Relaxed crystal structures

Dy2O2(SO4) (C2/c), relaxed in r2SCAN:
{"group": "C2/c", "cell": {"a": 13.353, "b": 4.142, "c": 7.99, "beta": 107.94}, "sites": [["Dy", "8f", 0.1713, 0.0094, 0.0846], ["S", "4e", 0, 0.4449, 0.25], ["O", "8f", 0.0004, 0.2321, 0.4002], ["O", "8f", 0.0951, 0.3545, 0.7982], ["O", "8f", 0.2452, 0.481, 0.6229]]}

DyOF (R-3m), relaxed in r2SCAN:
{"group": "R-3m", "cell": {"a": 3.789, "c": 18.845}, "sites": [["Dy", "6c", 0, 0, 0.2417], ["O", "6c", 0, 0, 0.1213], ["F", "6c", 0, 0, 0.3696]]}

RbDyO2 (R-3m), relaxed in r2SCAN:
{"group": "R-3m", "cell": {"a": 3.478, "c": 19.527}, "sites": [["Rb", "3a", 0, 0, 0], ["Dy", "3b", 0, 0, 0.5], ["O", "6c", 0, 0, 0.2253]]}
